Relaxed structures from a DFT study of Ti on Te's site in free-standing monolayer 2H-MoTe2

They can include metastable forms and reference structures, such as a clean host or a free molecule. Learned potentials proposed many of the starting structures, and made any amorphous part.

A slab (Mo36Te71Ti, charge +1, net moment 3 μB), relaxed in r2SCAN+rVV10:
108
Lattice="21.2375 0 0 -10.6187 18.3922 0 0 0 20" pbc="T T F"
Te 0.056 2.012 8.124
Te 1.791 5.201 8.104
Te 8.78 17.306 8.105
Te 3.558 2.048 8.212
Te 17.756 2.059 8.242
Te -1.755 5.051 8.242
Te -8.844 17.352 8.213
Te 7.078 2.062 8.294
Te 10.627 2.055 8.302
Te 14.18 2.058 8.287
Te 5.32 5.117 8.268
Te 8.864 5.112 8.295
Te 12.405 5.109 8.303
Te 15.947 5.098 8.289
Te -3.542 8.148 8.287
Te -0.008 8.188 8.259
Te 3.552 8.199 8.256
Te 7.093 8.176 8.278
Te 10.633 8.166 8.298
Te 14.167 8.16 8.303
Te -5.315 11.227 8.303
Te -1.787 11.245 8.281
Te 5.307 11.241 8.273
Te 8.854 11.227 8.278
Te 12.394 11.226 8.296
Te 1.759 11.254 8.264
Te -7.096 14.298 8.295
Te -3.56 14.31 8.296
Te -0.02 14.316 8.285
Te 3.521 14.307 8.263
Te 7.064 14.282 8.256
Te 10.617 14.292 8.268
Te -5.32 17.376 8.282
Te -1.785 17.385 8.296
Te 1.756 17.382 8.28
Te 5.293 17.37 8.258
Mo 1.756 3.208 9.897
Mo 10.488 18.336 9.897
Mo 3.504 0.02 10.048
Mo -1.604 2.969 10.006
Mo 0.034 6.082 10.003
Mo 3.508 6.129 10.028
Mo 1.775 9.202 10.049
Mo 5.306 15.32 10.049
Mo 8.836 15.355 10.028
Mo 7.137 18.387 10.002
Mo 7.051 0.017 10.086
Mo 10.613 0.007 10.089
Mo 14.16 0.009 10.067
Mo 5.273 3.083 10.061
Mo 8.848 3.074 10.094
Mo 12.412 3.068 10.095
Mo 15.991 3.054 10.071
Mo -3.498 6.082 10.071
Mo 7.081 6.139 10.077
Mo 10.63 6.129 10.098
Mo 14.182 6.117 10.099
Mo -1.776 9.19 10.067
Mo 5.316 9.195 10.067
Mo 8.856 9.193 10.084
Mo 12.396 9.187 10.099
Mo 15.937 9.174 10.096
Mo -3.549 12.263 10.089
Mo -0.009 12.262 10.072
Mo 3.531 12.266 10.064
Mo 7.083 12.256 10.068
Mo 10.613 12.257 10.077
Mo 14.15 12.258 10.095
Mo -5.337 15.343 10.087
Mo -1.79 15.338 10.086
Mo 1.765 15.334 10.071
Mo 12.354 15.35 10.062
Ti 0.548 1.728 11.612
Te 17.846 2.012 11.826
Te 3.431 2.076 11.827
Te -1.669 4.995 11.826
Te 1.732 5.094 11.837
Te 5.282 5.131 11.847
Te 0.007 8.137 11.82
Te 3.53 8.165 11.842
Te 7.082 14.318 11.842
Te 10.585 14.318 11.848
Te -8.932 17.449 11.827
Te 5.344 17.383 11.82
Te 8.842 17.411 11.836
Te 10.628 2.049 11.885
Te 14.209 2.04 11.871
Te 7.047 2.066 11.872
Te 8.845 5.116 11.887
Te 12.406 5.104 11.895
Te 15.974 5.082 11.88
Te -3.511 8.132 11.871
Te 7.076 8.179 11.875
Te 10.621 8.173 11.891
Te 14.172 8.161 11.896
Te -5.309 11.23 11.886
Te -1.77 11.231 11.871
Te 1.765 11.236 11.859
Te 5.303 11.243 11.859
Te 8.843 11.24 11.876
Te 12.38 11.24 11.887
Te -7.115 14.322 11.872
Te -3.56 14.314 11.88
Te -0.007 14.309 11.867
Te 3.54 14.311 11.859
Te -5.351 17.395 11.869
Te -1.788 17.384 11.88
Te 1.777 17.375 11.871

A slab (Mo36Te71Ti, charge +1, net moment 1 μB), relaxed in HSE06:
108
Lattice="21.0747 0 0 -10.5374 18.2512 0 0 0 20" pbc="T T F"
Te -0.003 2.027 8.068
Te 17.534 2.012 8.233
Te -1.763 5.115 8.202
Te -8.746 17.21 8.203
Te 8.752 17.219 8.233
Te 3.485 2.043 8.276
Te 7.011 2.038 8.337
Te 14.049 2.038 8.343
Te 1.755 5.038 8.276
Te 5.261 5.066 8.334
Te 12.282 5.07 8.347
Te 15.796 5.069 8.313
Te -3.523 8.114 8.32
Te 0.005 8.13 8.302
Te 3.514 8.095 8.339
Te 14.037 8.109 8.338
Te 8.774 11.144 8.349
Te 12.284 11.145 8.339
Te -5.276 11.15 8.334
Te -1.757 11.16 8.325
Te 1.764 11.155 8.339
Te -7.029 14.185 8.32
Te -3.507 14.192 8.324
Te 0.006 14.198 8.341
Te 3.516 14.191 8.345
Te 7.033 14.189 8.345
Te 10.53 14.187 8.315
Te -5.251 17.233 8.301
Te -1.751 17.243 8.338
Te 1.755 17.242 8.344
Te 5.251 17.227 8.317
Te 10.53 2.035 8.353
Te 8.771 5.07 8.355
Te 7.019 8.104 8.356
Te 10.526 8.106 8.352
Te 5.27 11.144 8.356
Mo 0.021 0.078 9.922
Mo -1.677 3.023 9.922
Mo 3.476 0 10.04
Mo 1.597 2.951 10.012
Mo -0.019 6.051 10.04
Mo 7.011 0.006 10.113
Mo 10.538 0.004 10.134
Mo 14.065 0.005 10.122
Mo 17.581 0.011 10.055
Mo 5.219 3.037 10.107
Mo 8.762 3.042 10.139
Mo 12.296 3.047 10.137
Mo 15.855 3.05 10.095
Mo -3.494 6.048 10.077
Mo 3.482 6.042 10.108
Mo 7.007 6.074 10.141
Mo 10.531 6.082 10.143
Mo 14.053 6.078 10.124
Mo -1.757 9.119 10.1
Mo 1.754 9.111 10.115
Mo 5.259 9.109 10.141
Mo 8.776 9.121 10.144
Mo 12.286 9.121 10.134
Mo 15.801 9.117 10.119
Mo -3.515 12.166 10.117
Mo -0.001 12.163 10.122
Mo 3.516 12.166 10.136
Mo 7.03 12.167 10.14
Mo 10.534 12.174 10.126
Mo 14.04 12.168 10.12
Mo -5.275 15.212 10.099
Mo -1.761 15.211 10.121
Mo 1.763 15.213 10.131
Mo 5.28 15.22 10.124
Mo 8.812 15.248 10.097
Mo 12.271 15.244 10.078
Ti -0.385 1.805 11.776
Te 3.376 2.004 11.841
Te 17.686 2.024 11.848
Te -1.697 4.974 11.823
Te 1.665 4.963 11.842
Te -8.834 17.338 11.822
Te 8.839 17.347 11.849
Te 6.977 2.026 11.907
Te 10.531 2.03 11.923
Te 14.09 2.041 11.898
Te 5.231 5.048 11.913
Te 8.767 5.064 11.93
Te 12.299 5.071 11.925
Te 15.833 5.068 11.891
Te -3.499 8.076 11.881
Te -0.009 8.068 11.867
Te 3.486 8.07 11.909
Te 7.013 8.102 11.932
Te 10.535 8.11 11.931
Te 14.053 8.107 11.915
Te -1.761 11.14 11.901
Te 1.751 11.139 11.911
Te 5.267 11.147 11.925
Te -5.272 11.152 11.904
Te 8.785 11.158 11.927
Te 12.292 11.158 11.916
Te -7.049 14.226 11.881
Te -3.526 14.199 11.901
Te -0.004 14.194 11.909
Te 3.523 14.201 11.918
Te 7.056 14.225 11.9
Te 10.549 14.221 11.893
Te -1.772 17.241 11.909
Te 1.767 17.245 11.917
Te -5.31 17.252 11.867
Te 5.304 17.258 11.89

A slab (Mo36Te71Ti, charge -1, net moment 1 μB), relaxed in r2SCAN+rVV10:
108
Lattice="21.2375 0 0 -10.6187 18.3922 0 0 0 20" pbc="T T F"
Te 0.346 1.96 7.644
Te -8.624 17.22 7.906
Te 17.448 2.054 7.997
Te 3.699 2.026 8.084
Te -5.16 17.309 8.125
Te 5.191 17.325 8.114
Te 8.871 17.496 8.125
Te 7.128 2.057 8.243
Te -7.016 14.236 8.176
Te -3.471 14.246 8.225
Te 7.083 14.339 8.229
Te 10.615 14.326 8.162
Te -1.712 17.345 8.231
Te 10.608 2.058 8.267
Te 14.089 2.072 8.253
Te 5.256 5.13 8.301
Te 8.816 5.132 8.305
Te 12.361 5.137 8.314
Te 15.923 5.2 8.298
Te 7.035 8.176 8.329
Te 10.581 8.192 8.293
Te 14.137 8.196 8.31
Te -5.283 11.207 8.253
Te -1.749 11.178 8.329
Te 1.763 11.181 8.333
Te 5.295 11.218 8.305
Te 12.37 11.24 8.253
Te 8.823 11.255 8.283
Te 0.026 14.26 8.264
Te 3.534 14.274 8.279
Te 1.748 17.36 8.253
Te 1.647 5.053 8.42
Te -3.516 8.113 8.397
Te -0.046 8.089 8.369
Te 3.487 8.113 8.377
Te -1.788 4.72 8.812
Mo 19.688 1.721 9.502
Mo 0.448 0.057 9.641
Mo 1.801 2.696 9.846
Mo -6.98 18.334 9.841
Mo 17.488 0.046 9.867
Mo -8.806 15.353 9.9
Mo 8.899 15.435 9.931
Mo 5.315 3.041 10.021
Mo 15.839 3.17 10.023
Mo -7.067 12.255 10.022
Mo 10.618 12.331 10.024
Mo -5.261 15.306 9.964
Mo -1.74 15.308 10.038
Mo 5.32 15.385 10.017
Mo -3.498 18.366 9.996
Mo 3.541 18.375 10.019
Mo 10.618 0.007 10.053
Mo 8.851 3.064 10.074
Mo 12.348 3.062 10.079
Mo 3.501 6.041 10.145
Mo 7.037 6.116 10.11
Mo 10.579 6.16 10.096
Mo 14.131 6.157 10.108
Mo -5.332 9.234 10.1
Mo 5.28 9.194 10.131
Mo 8.826 9.218 10.095
Mo 12.347 9.226 10.08
Mo -3.54 12.25 10.066
Mo 0.005 12.259 10.102
Mo 3.546 12.251 10.096
Mo 7.068 12.314 10.062
Mo 1.765 15.324 10.058
Mo 17.584 6.127 10.243
Mo -1.753 9.183 10.178
Mo 1.725 9.161 10.157
Mo -0.084 6.212 10.301
Ti -0.679 3.439 11.066
Te 9.041 17.782 11.441
Te 17.869 2.197 11.585
Te 3.514 1.894 11.743
Te -7.08 14.348 11.747
Te -5.293 17.347 11.737
Te -8.774 17.447 11.673
Te 7.065 2.002 11.822
Te 14.164 2.033 11.829
Te 8.855 11.314 11.842
Te 12.37 11.306 11.832
Te -3.54 14.319 11.819
Te 3.576 14.342 11.836
Te 7.156 14.445 11.785
Te 10.64 14.446 11.751
Te -1.765 17.358 11.827
Te 1.781 17.38 11.836
Te 5.34 17.424 11.826
Te 10.604 2.031 11.876
Te 1.67 4.782 11.857
Te 5.286 5.028 11.898
Te 8.825 5.099 11.886
Te 12.345 5.114 11.877
Te 3.51 8.112 11.923
Te -3.613 8.248 11.948
Te 7.064 8.175 11.899
Te 10.592 8.207 11.89
Te 14.115 8.216 11.883
Te -5.333 11.285 11.869
Te -1.782 11.276 11.904
Te 1.779 11.252 11.905
Te 5.328 11.275 11.891
Te 0.01 14.319 11.869
Te 15.82 5.092 11.953
Te 0.002 8.243 12.05
Te -1.898 5.425 12.356

A slab (Mo36Te71Ti, charge -1, net moment 1 μB), relaxed in r2SCAN+rVV10:
108
Lattice="21.2375 0 0 -10.6187 18.3922 0 0 0 20" pbc="T T F"
Te -1.79 5.263 8.097
Te -8.706 17.269 8.083
Te 3.526 2.032 8.228
Te 17.614 2.028 8.155
Te 1.753 5.096 8.228
Te -3.549 8.246 8.243
Te -7.017 14.258 8.243
Te 8.796 17.326 8.168
Te 7.073 2.045 8.3
Te 10.607 2.049 8.338
Te 14.136 2.054 8.298
Te 5.274 5.09 8.345
Te 8.827 5.105 8.321
Te 12.371 5.109 8.304
Te 15.934 5.124 8.309
Te 0.013 8.2 8.309
Te 3.537 8.167 8.301
Te 7.063 8.162 8.321
Te 10.602 8.168 8.33
Te 14.15 8.181 8.289
Te -5.29 11.248 8.297
Te 5.31 11.23 8.339
Te 8.839 11.232 8.306
Te 12.388 11.233 8.289
Te -1.746 11.269 8.279
Te 1.788 11.253 8.301
Te -3.499 14.308 8.278
Te 0.024 14.318 8.32
Te 3.551 14.308 8.312
Te 7.081 14.291 8.299
Te 10.634 14.311 8.309
Te -5.271 17.366 8.306
Te -1.748 17.377 8.3
Te 1.774 17.378 8.309
Te 5.293 17.367 8.306
Te -0.098 1.985 8.419
Mo 19.236 3.291 9.896
Mo 10.736 18.078 9.889
Mo 17.715 0.034 10.036
Mo 1.777 3.066 10.026
Mo -0.029 6.084 10.029
Mo -3.49 6.223 10.03
Mo -8.74 15.325 10.028
Mo -7.125 18.384 10.025
Mo 7.114 0.012 10.095
Mo 14.153 0.017 10.1
Mo 5.269 2.999 10.089
Mo 15.947 3.03 10.063
Mo 8.816 3.068 10.118
Mo 12.394 3.08 10.112
Mo 3.46 6.127 10.09
Mo 7.069 6.128 10.119
Mo 10.607 6.113 10.113
Mo 14.137 6.147 10.085
Mo -5.304 9.199 10.079
Mo -1.796 9.234 10.069
Mo 1.797 9.217 10.096
Mo 5.296 9.169 10.119
Mo 8.826 9.2 10.114
Mo 12.397 9.204 10.095
Mo 10.622 12.243 10.085
Mo -7.072 12.261 10.079
Mo -3.506 12.279 10.084
Mo 0.015 12.259 10.098
Mo 3.534 12.274 10.114
Mo 7.094 12.267 10.113
Mo -5.284 15.284 10.068
Mo -1.763 15.339 10.098
Mo 1.796 15.343 10.11
Mo 5.326 15.322 10.1
Mo 8.831 15.372 10.064
Mo 0.007 18.381 10.114
Ti -0.389 1.811 11.223
Te -1.776 5.123 11.848
Te 15.971 5.127 11.811
Te -0.012 8.151 11.821
Te 10.658 14.342 11.812
Te -5.329 17.369 11.821
Te 8.917 17.475 11.836
Te 3.421 1.996 11.869
Te 7.042 2.033 11.908
Te 10.613 2.048 11.895
Te 14.187 2.062 11.892
Te 17.793 2.059 11.851
Te 1.67 5.022 11.872
Te 5.249 5.074 11.862
Te 8.83 5.105 11.916
Te 12.397 5.118 11.905
Te 3.512 8.147 11.908
Te -3.534 8.199 11.878
Te 7.065 8.164 11.917
Te 10.618 8.177 11.887
Te 14.167 8.18 11.884
Te -5.294 11.246 11.864
Te -1.759 11.247 11.888
Te 1.773 11.241 11.906
Te 5.312 11.237 11.895
Te 8.861 11.249 11.905
Te 12.397 11.248 11.884
Te -7.051 14.296 11.876
Te -3.526 14.308 11.889
Te 0.013 14.312 11.885
Te 3.561 14.319 11.907
Te 7.114 14.332 11.894
Te -8.825 17.354 11.852
Te -1.767 17.37 11.906
Te 1.788 17.382 11.909
Te 5.349 17.399 11.858

A slab (Mo36Te71Ti, charge -1, net moment 1 μB), relaxed in HSE06:
108
Lattice="21.0747 0 0 -10.5374 18.2512 0 0 0 20" pbc="T T F"
Te -1.783 5.222 8.1
Te -8.65 17.133 8.093
Te 3.5 2.015 8.223
Te 17.475 2.007 8.165
Te 1.739 5.06 8.224
Te -3.526 8.184 8.246
Te -6.966 14.145 8.247
Te 8.721 17.186 8.175
Te 7.018 2.025 8.3
Te 10.521 2.03 8.343
Te 14.022 2.032 8.298
Te 8.757 5.063 8.321
Te 12.273 5.066 8.305
Te 15.81 5.081 8.319
Te 0.008 8.131 8.321
Te 3.507 8.104 8.302
Te 7.007 8.097 8.321
Te 10.517 8.102 8.334
Te 14.037 8.115 8.291
Te 5.264 11.14 8.345
Te 8.768 11.142 8.308
Te 12.289 11.144 8.292
Te -5.254 11.16 8.306
Te -1.737 11.18 8.283
Te 1.768 11.163 8.304
Te -3.478 14.195 8.282
Te 0.017 14.203 8.327
Te 3.516 14.192 8.314
Te 7.018 14.175 8.301
Te 10.549 14.199 8.322
Te -5.241 17.231 8.319
Te -1.74 17.239 8.302
Te 1.753 17.239 8.312
Te 5.245 17.225 8.311
Te -0.1 1.969 8.431
Te 5.231 5.048 8.353
Mo 19.083 3.274 9.901
Mo 10.644 17.933 9.898
Mo 3.453 0 10.025
Mo 17.571 0.021 10.033
Mo 1.782 3.052 10.017
Mo -0.03 6.024 10.027
Mo -3.464 6.181 10.029
Mo -8.669 15.203 10.029
Mo 7.06 0.012 10.092
Mo 14.035 0.013 10.096
Mo 5.229 2.967 10.084
Mo 8.743 3.045 10.113
Mo 15.815 2.999 10.06
Mo 12.297 3.054 10.106
Mo 3.427 6.083 10.085
Mo 7.017 6.08 10.113
Mo 10.523 6.06 10.108
Mo 14.021 6.098 10.08
Mo 1.783 9.146 10.093
Mo 5.252 9.091 10.115
Mo 8.752 9.127 10.109
Mo 12.3 9.131 10.091
Mo 15.805 9.123 10.076
Mo -1.791 9.164 10.067
Mo 10.537 12.14 10.082
Mo -7.026 12.166 10.076
Mo -3.48 12.184 10.082
Mo 0.01 12.158 10.097
Mo 3.498 12.176 10.111
Mo 7.037 12.169 10.109
Mo -5.248 15.157 10.067
Mo -1.758 15.219 10.096
Mo 1.778 15.221 10.107
Mo 5.277 15.194 10.097
Mo 8.75 15.246 10.063
Mo 0.001 18.233 10.109
Ti -0.363 1.816 11.224
Te 17.64 2.035 11.841
Te 5.208 5.034 11.844
Te -1.771 5.093 11.847
Te 15.845 5.085 11.795
Te -0.016 8.083 11.805
Te 10.572 14.227 11.797
Te -5.295 17.235 11.805
Te 5.299 17.258 11.846
Te 8.831 17.322 11.833
Te 3.4 1.983 11.863
Te 6.987 2.015 11.898
Te 10.527 2.029 11.879
Te 14.07 2.04 11.883
Te 1.661 4.987 11.864
Te 8.761 5.063 11.905
Te 12.298 5.075 11.893
Te -3.513 8.138 11.871
Te 3.482 8.083 11.899
Te 7.009 8.098 11.907
Te 10.533 8.11 11.873
Te 14.053 8.113 11.874
Te 5.266 11.145 11.881
Te -5.259 11.157 11.851
Te -1.75 11.157 11.882
Te 1.754 11.15 11.899
Te 8.788 11.158 11.895
Te 12.297 11.157 11.876
Te -6.999 14.18 11.871
Te -3.503 14.195 11.882
Te 0.007 14.197 11.874
Te 3.526 14.203 11.898
Te 7.049 14.214 11.886
Te -8.759 17.212 11.85
Te -1.758 17.234 11.898
Te 1.768 17.244 11.899

A slab (Mo36Te71Ti, charge -2), relaxed in r2SCAN+rVV10:
108
Lattice="21.2375 0 0 -10.6187 18.3922 0 0 0 20" pbc="T T F"
Te 3.7 1.994 8.11
Te 17.484 1.956 8.064
Te 1.828 5.217 8.174
Te 7.155 2.014 8.255
Te 10.611 2.019 8.304
Te 14.067 2.009 8.266
Te -1.754 5.113 8.271
Te 5.338 5.108 8.317
Te 8.868 5.12 8.311
Te 12.386 5.117 8.311
Te 15.923 5.088 8.315
Te -3.544 8.15 8.333
Te 0.01 8.191 8.31
Te 3.568 8.206 8.328
Te 7.098 8.206 8.324
Te 10.629 8.206 8.347
Te 14.163 8.189 8.338
Te -1.776 11.215 8.347
Te 1.772 11.235 8.33
Te 8.862 11.284 8.349
Te 12.388 11.276 8.348
Te -7.086 14.322 8.329
Te -3.541 14.278 8.324
Te -0.011 14.27 8.332
Te 3.521 14.282 8.321
Te 7.083 14.333 8.319
Te -5.289 17.348 8.313
Te -1.762 17.328 8.298
Te 1.733 17.327 8.292
Te 5.25 17.33 8.298
Te -8.855 17.42 8.258
Te 8.838 17.443 8.285
Te 0.013 2.201 8.42
Te -5.317 11.24 8.358
Te 5.324 11.264 8.353
Te 10.618 14.377 8.362
Mo 19.091 2.968 9.925
Mo 2.109 3.178 9.903
Mo 3.542 0.052 10.043
Mo 17.613 0.064 10.036
Mo 5.389 2.988 10.04
Mo 15.852 2.98 10.044
Mo 7.122 0.001 10.082
Mo 0.029 0.076 10.051
Mo 8.858 3.055 10.092
Mo 12.361 3.057 10.094
Mo -3.516 6.092 10.093
Mo 0.09 6.146 10.07
Mo 3.532 6.137 10.081
Mo 10.629 6.136 10.112
Mo 14.15 6.129 10.107
Mo 7.111 6.154 10.099
Mo -5.301 9.184 10.138
Mo -1.766 9.159 10.128
Mo 1.773 9.202 10.122
Mo 5.334 9.209 10.13
Mo 8.851 9.228 10.133
Mo 12.402 9.225 10.137
Mo 0.002 12.236 10.132
Mo -7.086 12.291 10.143
Mo -3.536 12.255 10.138
Mo 3.525 12.261 10.133
Mo 7.092 12.309 10.137
Mo 10.627 12.305 10.141
Mo -5.3 15.307 10.115
Mo -1.779 15.306 10.117
Mo 1.755 15.31 10.115
Mo 5.285 15.3 10.11
Mo -8.815 15.417 10.111
Mo 8.809 15.412 10.107
Mo -0.011 18.358 10.098
Mo 3.472 18.372 10.08
Ti -0.009 2.646 11.188
Te -1.686 4.952 11.805
Te 5.326 5.066 11.83
Te -5.319 17.4 11.846
Te 7.104 2.026 11.891
Te 10.609 2.023 11.887
Te 14.115 2.016 11.881
Te 17.608 2.007 11.906
Te 3.571 2.055 11.851
Te 1.782 5.042 11.879
Te 15.93 5.042 11.85
Te 8.856 5.103 11.892
Te 12.39 5.098 11.899
Te -3.528 8.108 11.913
Te 0.017 8.136 11.907
Te 3.551 8.157 11.901
Te 7.092 8.175 11.92
Te 10.626 8.184 11.911
Te 14.165 8.16 11.92
Te -5.313 11.238 11.925
Te -1.771 11.205 11.921
Te 1.771 11.223 11.93
Te 5.32 11.259 11.917
Te 8.857 11.28 11.929
Te 12.387 11.273 11.936
Te -3.544 14.302 11.925
Te -0.009 14.288 11.912
Te 3.527 14.304 11.92
Te -7.089 14.358 11.924
Te 7.085 14.368 11.922
Te 10.615 14.411 11.887
Te -1.775 17.355 11.901
Te 1.748 17.353 11.904
Te 5.283 17.379 11.852
Te -8.869 17.536 11.89
Te 8.849 17.549 11.852

A slab (Mo36Te71Ti, charge -2, net moment 2 μB), relaxed in r2SCAN+rVV10:
108
Lattice="21.2375 0 0 -10.6187 18.3922 0 0 0 20" pbc="T T F"
Te 3.698 1.967 8.084
Te 17.537 1.965 8.081
Te 7.152 2.009 8.247
Te 14.083 2.009 8.246
Te -1.788 5.186 8.154
Te 1.788 5.187 8.154
Te -8.852 17.395 8.246
Te 8.85 17.394 8.245
Te 10.617 2.021 8.306
Te 5.302 5.093 8.323
Te 8.854 5.11 8.296
Te 12.382 5.11 8.296
Te 15.935 5.092 8.323
Te -3.554 8.198 8.293
Te -0.001 8.202 8.315
Te 3.552 8.199 8.293
Te 7.082 8.186 8.312
Te 10.618 8.188 8.336
Te 14.155 8.186 8.312
Te -5.318 11.247 8.347
Te -1.774 11.241 8.317
Te 1.772 11.241 8.316
Te 5.316 11.247 8.347
Te 8.853 11.258 8.33
Te 12.383 11.258 8.33
Te -7.085 14.311 8.309
Te -3.535 14.287 8.31
Te -0.001 14.283 8.326
Te 3.532 14.286 8.309
Te 7.083 14.311 8.308
Te 10.618 14.345 8.349
Te -5.285 17.341 8.312
Te -1.753 17.333 8.286
Te 1.75 17.333 8.285
Te 5.282 17.34 8.311
Te 0 2.168 8.414
Mo 2.102 3.139 9.879
Mo 19.132 3.136 9.877
Mo -0.003 0.016 10.037
Mo 3.531 0.047 10.03
Mo 17.704 0.046 10.029
Mo 5.365 2.957 10.029
Mo 15.871 2.955 10.028
Mo 0.001 6.099 10.03
Mo 8.848 3.057 10.085
Mo 12.387 3.057 10.084
Mo 7.098 6.138 10.087
Mo 10.618 6.118 10.101
Mo 14.139 6.137 10.087
Mo -3.477 6.156 10.06
Mo 3.477 6.157 10.06
Mo -1.794 9.201 10.103
Mo 1.792 9.202 10.103
Mo 5.31 9.18 10.116
Mo 8.837 9.21 10.119
Mo 12.4 9.21 10.119
Mo 15.926 9.179 10.116
Mo -0.001 12.241 10.117
Mo -3.525 12.266 10.121
Mo 3.523 12.266 10.12
Mo 7.095 12.287 10.124
Mo 10.618 12.274 10.124
Mo 14.141 12.288 10.125
Mo -5.303 15.294 10.102
Mo -1.776 15.317 10.107
Mo 1.773 15.317 10.106
Mo 5.301 15.293 10.101
Mo -8.815 15.39 10.095
Mo 8.812 15.389 10.094
Mo -3.487 18.39 10.074
Mo -0.001 18.352 10.092
Mo 3.484 18.389 10.074
Ti -0.002 2.544 11.218
Te 3.552 2.035 11.849
Te 17.684 2.034 11.849
Te -1.713 4.997 11.836
Te 1.715 5 11.838
Te 5.281 5.058 11.796
Te 15.956 5.057 11.795
Te -0.001 8.129 11.846
Te -5.319 17.391 11.826
Te 5.316 17.391 11.825
Te 7.096 2.022 11.881
Te 10.618 2.027 11.868
Te 14.139 2.022 11.881
Te 8.843 5.097 11.887
Te 12.394 5.096 11.887
Te -3.532 8.143 11.902
Te 3.531 8.144 11.902
Te 7.076 8.157 11.906
Te 10.618 8.17 11.892
Te 14.161 8.156 11.906
Te -5.314 11.24 11.897
Te -1.77 11.222 11.913
Te 1.768 11.222 11.913
Te 5.312 11.24 11.897
Te 8.852 11.255 11.919
Te 12.384 11.255 11.919
Te -7.091 14.344 11.912
Te -3.54 14.305 11.912
Te -0.001 14.295 11.895
Te 3.538 14.305 11.912
Te 7.088 14.343 11.912
Te 10.617 14.376 11.868
Te -1.767 17.358 11.897
Te 1.765 17.358 11.896
Te -8.872 17.501 11.868
Te 8.869 17.5 11.869

A slab (Mo36Te71Ti, charge -2), relaxed in HSE06:
108
Lattice="21.0747 0 0 -10.5374 18.2512 0 0 0 20" pbc="T T F"
Te 17.339 1.936 8.075
Te 3.668 1.989 8.125
Te 1.826 5.198 8.17
Te 7.101 2 8.255
Te 10.527 2.006 8.308
Te 13.957 1.994 8.278
Te -1.73 5.044 8.307
Te 5.3 5.073 8.329
Te 8.804 5.084 8.311
Te 12.293 5.079 8.312
Te 15.804 5.05 8.32
Te -3.511 8.075 8.337
Te 0.014 8.123 8.321
Te 7.048 8.149 8.321
Te 10.55 8.145 8.347
Te 14.058 8.126 8.341
Te 3.546 8.16 8.326
Te 1.756 11.153 8.328
Te 8.797 11.2 8.348
Te 12.295 11.189 8.346
Te -7.033 14.213 8.333
Te -3.518 14.168 8.326
Te -0.017 14.161 8.335
Te 3.489 14.173 8.322
Te 7.028 14.228 8.318
Te -5.257 17.221 8.325
Te -1.754 17.196 8.301
Te 1.713 17.195 8.293
Te 5.196 17.192 8.296
Te -8.788 17.282 8.253
Te 8.76 17.317 8.298
Te 0.03 2.182 8.428
Te -1.764 11.123 8.352
Te -5.274 11.15 8.362
Te 5.285 11.185 8.353
Te 10.538 14.269 8.365
Mo 18.952 2.89 9.942
Mo 2.098 3.196 9.905
Mo 0.044 0.068 10.046
Mo 3.497 0.054 10.043
Mo 17.445 0.056 10.037
Mo 5.356 2.961 10.039
Mo 15.726 2.971 10.046
Mo 7.068 0.007 10.08
Mo 8.785 3.035 10.087
Mo 12.261 3.039 10.09
Mo 17.58 6.04 10.097
Mo 0.118 6.091 10.072
Mo 3.507 6.114 10.077
Mo 7.066 6.115 10.092
Mo 10.552 6.09 10.106
Mo 14.042 6.081 10.104
Mo -5.254 9.109 10.134
Mo -1.754 9.083 10.125
Mo 1.766 9.143 10.116
Mo 5.3 9.145 10.122
Mo 8.785 9.16 10.125
Mo 12.309 9.157 10.13
Mo 0.002 12.141 10.127
Mo -7.034 12.194 10.137
Mo -3.509 12.162 10.133
Mo 3.494 12.168 10.125
Mo 7.041 12.22 10.129
Mo 10.549 12.209 10.134
Mo -5.261 15.188 10.112
Mo -1.772 15.189 10.113
Mo 1.737 15.195 10.109
Mo 5.24 15.182 10.104
Mo -8.749 15.301 10.109
Mo 8.741 15.29 10.102
Mo -0.015 18.216 10.094
Mo 3.438 18.223 10.077
Ti -0.001 2.611 11.183
Te 3.546 2.049 11.838
Te -1.665 4.898 11.79
Te 5.291 5.035 11.809
Te 15.804 5.006 11.849
Te 5.225 17.236 11.848
Te -5.284 17.271 11.83
Te 8.77 17.414 11.829
Te 7.053 2.013 11.885
Te 10.524 2.01 11.873
Te 13.999 2 11.867
Te 17.448 1.978 11.909
Te 1.794 5.031 11.883
Te 8.792 5.068 11.88
Te 12.295 5.061 11.889
Te -3.498 8.041 11.907
Te 0.025 8.074 11.894
Te 3.532 8.113 11.891
Te 7.043 8.119 11.907
Te 10.546 8.124 11.895
Te 14.057 8.099 11.907
Te -5.271 11.15 11.911
Te -1.757 11.117 11.908
Te 1.757 11.143 11.92
Te 5.282 11.18 11.901
Te 8.791 11.196 11.914
Te 12.292 11.186 11.925
Te -7.036 14.247 11.912
Te -3.519 14.192 11.915
Te -0.013 14.178 11.898
Te 3.495 14.194 11.905
Te 7.029 14.259 11.909
Te 10.533 14.298 11.875
Te -1.765 17.222 11.89
Te 1.726 17.219 11.894
Te -8.803 17.397 11.891
